Relaxed structures: P63/mmc Co(0001) on Cmcm YSi(010)

6 cells of Co(0001) on 2 of YSi(010), with [1-100] along [100]; the film is strained by +3.7% and +0.1% in the plane and −2.1% along its normal. The learned potential PET-MAD placed the film on the substrate, for up to three pairs of terminations. DFT then relaxed up to 6 Å on each side of the interface, with the rest of the substrate held and the rest of the film rigid, and the same atoms of each slab alone.

The interface (Co36Si12Y12), relaxed in r2SCAN+rVV10:
60
Lattice="0 4.2762 0 -7.6737 0 0 0 0 38.4" pbc="T T F"
Y -4.804 0.006 6.504
Y -0.968 0.006 6.504
Si -6.722 2.142 7.105
Si -2.885 2.142 7.105
Si -4.801 2.14 8.682
Si -0.965 2.14 8.682
Y -6.717 0 9.39
Y -2.881 0 9.39
Y -4.796 2.138 11.684
Y -0.959 2.138 11.684
Si -6.715 0 12.365
Si -2.878 0 12.365
Si -4.796 0 13.96
Si -0.959 0 13.96
Y -6.715 2.138 14.64
Y -2.878 2.138 14.64
Y -4.785 4.246 16.93
Y -0.944 4.245 16.928
Si -6.697 2.101 17.64
Si -2.868 2.098 17.624
Si -0.946 2.087 19.244
Si -4.775 2.105 19.293
Y -6.707 4.245 19.815
Y -2.845 4.222 19.802
Co -1.245 1.306 21.864
Co -3.882 1.315 22.028
Co -5.064 3.388 22.044
Co -6.354 1.332 22.182
Co -0.072 3.36 22.166
Co -2.519 3.384 22.271
Co -2.526 1.834 24.01
Co -0.015 1.857 24.038
Co -6.365 4.004 24.009
Co -3.858 4.043 24.039
Co -5.079 1.884 24.059
Co -1.242 4.071 24.072
Co -6.379 1.239 26.027
Co -2.543 3.381 26.035
Co -3.816 1.248 26.058
Co -1.264 1.252 26.082
Co -7.65 3.378 26.05
Co -5.101 3.382 26.064
Co -7.655 1.912 28.004
Co -5.097 1.912 28.004
Co -2.539 1.912 28.004
Co -6.376 4.051 28.004
Co -3.818 4.051 28.004
Co -1.261 4.051 28.004
Co -6.376 1.2 29.963
Co -3.818 1.2 29.963
Co -1.261 1.2 29.963
Co -7.655 3.338 29.963
Co -5.097 3.338 29.963
Co -2.539 3.338 29.963
Co -7.655 1.912 31.922
Co -5.097 1.912 31.922
Co -2.539 1.912 31.922
Co -6.376 4.051 31.922
Co -3.818 4.051 31.922
Co -1.261 4.051 31.922

The strained slab of P63/mmc Co(0001) alone (Co36), relaxed in r2SCAN+rVV10:
36
Lattice="0 4.2762 0 -7.6737 0 0 0 0 23.04" pbc="T T F"
Co -6.372 1.218 6.638
Co -3.814 1.218 6.638
Co -1.256 1.218 6.638
Co -7.651 3.356 6.638
Co -5.093 3.356 6.638
Co -2.535 3.356 6.638
Co -7.651 1.886 8.527
Co -5.093 1.886 8.527
Co -2.535 1.886 8.527
Co -6.372 4.024 8.527
Co -3.814 4.024 8.527
Co -1.256 4.024 8.527
Co -6.372 1.237 10.563
Co -3.814 1.237 10.563
Co -1.256 1.237 10.563
Co -7.651 3.375 10.563
Co -5.093 3.375 10.563
Co -2.535 3.375 10.563
Co -7.651 1.917 12.5
Co -5.093 1.917 12.5
Co -2.535 1.917 12.5
Co -6.372 4.055 12.5
Co -3.814 4.055 12.5
Co -1.256 4.055 12.5
Co -6.372 1.204 14.459
Co -3.814 1.204 14.459
Co -1.256 1.204 14.459
Co -7.651 3.342 14.459
Co -5.093 3.342 14.459
Co -2.535 3.342 14.459
Co -7.651 1.917 16.418
Co -5.093 1.917 16.418
Co -2.535 1.917 16.418
Co -6.372 4.055 16.418
Co -3.814 4.055 16.418
Co -1.256 4.055 16.418
